Relaxed structures from a DFT study of SiCl2I adsorbed on Si-terminated HfSi(210) (axes b < c < a)

They can include metastable forms and reference structures, such as a clean host or a free molecule. Learned potentials proposed many of the starting structures, and made any amorphous part.

A slab (Cl2Hf24ISi25), relaxed in rev-vdW-DF2 with the first 20 atoms held:
52
Lattice="11.48 0 0 -4.7718 9.3161 0 0 0 22.5" pbc="T T F"
Si 0.788 1.233 6
Si 4.815 4.577 6
Si -1.598 5.891 6
Si 2.429 9.235 6
Hf 9.566 1.217 6.156
Hf 3.223 2.393 6.156
Hf 7.18 5.875 6.156
Hf 0.837 7.051 6.156
Hf 6.514 2.595 6.669
Hf 0.172 3.771 6.669
Hf 4.129 7.253 6.669
Hf -2.214 8.428 6.669
Si 4.923 0.411 6.825
Si 8.95 3.754 6.825
Si 2.537 5.069 6.825
Si 6.564 8.412 6.825
Si 2.329 3.303 8.543
Si 7.395 4.618 8.543
Si -0.057 7.961 8.543
Si 5.009 9.276 8.543
Hf 2.306 9.268 8.743
Hf 0.748 1.109 8.754
Hf 4.687 4.61 8.751
Hf -1.648 5.772 8.774
Hf 4.031 1.339 9.236
Hf 9.18 2.488 9.223
Hf 1.642 6.01 9.23
Hf 6.805 7.144 9.253
Si 6.454 2.522 9.351
Si 0.081 3.775 9.389
Si 4.074 7.178 9.353
Si -2.304 8.427 9.402
Si -0.166 2.066 11.237
Hf 2.252 3.331 11.201
Hf 7.398 4.519 11.184
Hf -0.12 7.986 11.186
Hf 4.995 9.176 11.176
Si 4.98 3.315 11.346
Si 2.584 7.977 11.332
Si -2.517 6.734 11.379
Hf 6.757 1.231 11.613
Hf 4.365 5.891 11.628
Hf 1.583 0.118 11.799
Hf -0.78 4.733 11.782
Si 4.058 1.178 12.017
Si 9.051 2.495 12.015
Si 1.636 5.885 12.025
Si 6.662 7.173 12.059
Si 1.884 2.909 13.773
Cl 1.183 0.774 14.295
I -0.403 4.137 14.686
Cl 3.151 3.19 15.423

A slab (Cl2Hf24ISi25), relaxed in rev-vdW-DF2 with the first 20 atoms held:
52
Lattice="11.48 0 0 -4.7718 9.3161 0 0 0 22.5" pbc="T T F"
Si 0.788 1.233 6
Si 4.815 4.577 6
Si -1.598 5.891 6
Si 2.429 9.235 6
Hf 9.566 1.217 6.156
Hf 3.223 2.393 6.156
Hf 7.18 5.875 6.156
Hf 0.837 7.051 6.156
Hf 6.514 2.595 6.669
Hf 0.172 3.771 6.669
Hf 4.129 7.253 6.669
Hf -2.214 8.428 6.669
Si 4.923 0.411 6.825
Si 8.95 3.754 6.825
Si 2.537 5.069 6.825
Si 6.564 8.412 6.825
Si 2.329 3.303 8.543
Si 7.395 4.618 8.543
Si -0.057 7.961 8.543
Si 5.009 9.276 8.543
Hf 4.692 4.61 8.743
Hf 0.738 1.114 8.774
Hf -1.637 5.766 8.754
Hf 2.301 9.267 8.751
Hf 4.028 1.352 9.23
Hf 1.645 5.997 9.236
Hf 6.794 7.145 9.224
Hf 9.191 2.486 9.253
Si 6.46 2.52 9.353
Si 0.081 3.769 9.402
Si 4.068 7.18 9.351
Si -2.305 8.432 9.389
Hf 2.265 3.327 11.186
Hf 7.38 4.516 11.176
Si -2.552 6.723 11.237
Hf -0.133 7.988 11.201
Hf 5.012 9.176 11.185
Si 4.97 3.318 11.333
Si 2.594 7.972 11.348
Si -0.132 2.075 11.379
Hf 6.751 1.232 11.628
Hf 4.371 5.889 11.612
Hf 1.606 0.074 11.782
Hf -0.803 4.776 11.801
Si 4.021 1.225 12.026
Si 1.673 5.835 12.017
Si 6.665 7.152 12.016
Si 9.048 2.514 12.058
Si -0.506 7.556 13.774
Cl -1.205 5.422 14.297
I -2.788 8.792 14.687
Cl 0.767 7.831 15.42

A slab (Cl2Hf24ISi25), relaxed in rev-vdW-DF2 with the first 20 atoms held:
52
Lattice="11.48 0 0 -4.7718 9.3161 0 0 0 22.5" pbc="T T F"
Si 0.788 1.233 6
Si 4.815 4.577 6
Si -1.598 5.891 6
Si 2.429 9.235 6
Hf 9.566 1.217 6.156
Hf 3.223 2.393 6.156
Hf 7.18 5.875 6.156
Hf 0.837 7.051 6.156
Hf 6.514 2.595 6.669
Hf 0.172 3.771 6.669
Hf 4.129 7.253 6.669
Hf -2.214 8.428 6.669
Si 4.923 0.411 6.825
Si 8.95 3.754 6.825
Si 2.537 5.069 6.825
Si 6.564 8.412 6.825
Si 2.329 3.303 8.543
Si 7.395 4.618 8.543
Si -0.057 7.961 8.543
Si 5.009 9.276 8.543
Hf 4.693 4.623 8.745
Hf 0.739 1.115 8.751
Hf -1.65 5.769 8.758
Hf 2.304 9.271 8.76
Hf 4.029 1.339 9.218
Hf 9.185 2.476 9.238
Hf 1.648 6.007 9.245
Hf 6.791 7.145 9.246
Si 0.075 3.77 9.35
Si -2.314 8.421 9.345
Si 6.462 2.521 9.394
Si 4.073 7.186 9.409
Si 4.923 3.318 11.237
Hf 2.232 3.357 11.172
Hf 7.374 4.528 11.209
Hf -0.146 8.025 11.178
Hf 4.993 9.214 11.189
Si -0.13 2.092 11.332
Si -2.529 6.755 11.352
Si 2.568 8.003 11.372
Hf 1.588 0.098 11.617
Hf -0.795 4.761 11.634
Hf 6.734 1.278 11.786
Hf 4.362 5.881 11.791
Si 3.952 1.231 12.016
Si 9.096 2.538 12.014
Si 6.673 7.246 12.024
Si 1.579 5.886 12.057
Si 6.993 4.13 13.78
Cl 6.535 1.943 14.339
I 4.573 5.094 14.635
Cl 8.184 4.622 15.439

A slab (Cl2Hf24ISi25), relaxed in rev-vdW-DF2 with the first 20 atoms held:
52
Lattice="11.48 0 0 -4.7718 9.3161 0 0 0 22.5" pbc="T T F"
Si 0.788 1.233 6
Si 4.815 4.577 6
Si -1.598 5.891 6
Si 2.429 9.235 6
Hf 9.566 1.217 6.156
Hf 3.223 2.393 6.156
Hf 7.18 5.875 6.156
Hf 0.837 7.051 6.156
Hf 6.514 2.595 6.669
Hf 0.172 3.771 6.669
Hf 4.129 7.253 6.669
Hf -2.214 8.428 6.669
Si 4.923 0.411 6.825
Si 8.95 3.754 6.825
Si 2.537 5.069 6.825
Si 6.564 8.412 6.825
Si 2.329 3.303 8.543
Si 7.395 4.618 8.543
Si -0.057 7.961 8.543
Si 5.009 9.276 8.543
Hf 4.687 4.61 8.749
Hf 2.306 9.268 8.745
Hf 0.75 1.109 8.752
Hf -1.651 5.774 8.775
Hf 4.031 1.339 9.235
Hf 9.177 2.488 9.222
Hf 1.642 6.01 9.23
Hf 6.806 7.144 9.256
Si 6.453 2.521 9.351
Si 0.076 3.779 9.387
Si 4.074 7.177 9.354
Si -2.304 8.429 9.409
Si -0.174 2.057 11.213
Hf 2.247 3.334 11.185
Hf 7.4 4.515 11.187
Hf -0.119 7.985 11.191
Hf 4.995 9.169 11.177
Si 4.975 3.316 11.345
Si 2.586 7.98 11.333
Si -2.508 6.727 11.389
Hf 6.749 1.23 11.613
Hf 4.37 5.891 11.633
Hf 1.577 0.125 11.812
Hf -0.762 4.71 11.802
Si 4.049 1.183 12.021
Si 9.045 2.488 12.011
Si 1.641 5.89 12.022
Si 6.67 7.17 12.065
Si 1.691 3.034 13.723
Cl 1.088 0.883 14.292
Cl -0.304 4.015 14.334
I 3.096 3.62 15.723

A slab (Cl2Hf24ISi25), relaxed in rev-vdW-DF2 with the first 20 atoms held:
52
Lattice="11.48 0 0 -4.7718 9.3161 0 0 0 22.5" pbc="T T F"
Si 0.788 1.233 6
Si 4.815 4.577 6
Si -1.598 5.891 6
Si 2.429 9.235 6
Hf 9.566 1.217 6.156
Hf 3.223 2.393 6.156
Hf 7.18 5.875 6.156
Hf 0.837 7.051 6.156
Hf 6.514 2.595 6.669
Hf 0.172 3.771 6.669
Hf 4.129 7.253 6.669
Hf -2.214 8.428 6.669
Si 4.923 0.411 6.825
Si 8.95 3.754 6.825
Si 2.537 5.069 6.825
Si 6.564 8.412 6.825
Si 2.329 3.303 8.543
Si 7.395 4.618 8.543
Si -0.057 7.961 8.543
Si 5.009 9.276 8.543
Hf 0.737 1.11 8.757
Hf 4.69 4.614 8.753
Hf -1.642 5.771 8.758
Hf 2.305 9.268 8.76
Hf 4.025 1.344 9.249
Hf 9.188 2.489 9.244
Hf 1.647 5.999 9.239
Hf 6.801 7.131 9.195
Si 0.082 3.765 9.35
Si 6.457 2.524 9.359
Si 4.072 7.179 9.401
Si -2.311 8.437 9.396
Hf 2.25 3.357 11.188
Hf 7.393 4.532 11.17
Hf -0.13 8.009 11.186
Hf 4.991 9.194 11.202
Si -0.14 2.093 11.318
Si -2.5 6.743 11.334
Si 2.566 7.983 11.344
Si 4.959 3.334 11.353
Hf 6.757 1.251 11.639
Hf -0.786 4.75 11.628
Hf 1.569 0.085 11.812
Hf 4.361 5.907 11.78
Si 6.702 7.133 11.891
Si 9.056 2.573 12.035
Si 4.004 1.213 12.068
Si 1.59 5.879 12.057
Si 5.367 9.086 13.816
Cl -3.854 9.293 14.36
I 4.614 6.578 14.704
Cl 9.43 0.859 15.471
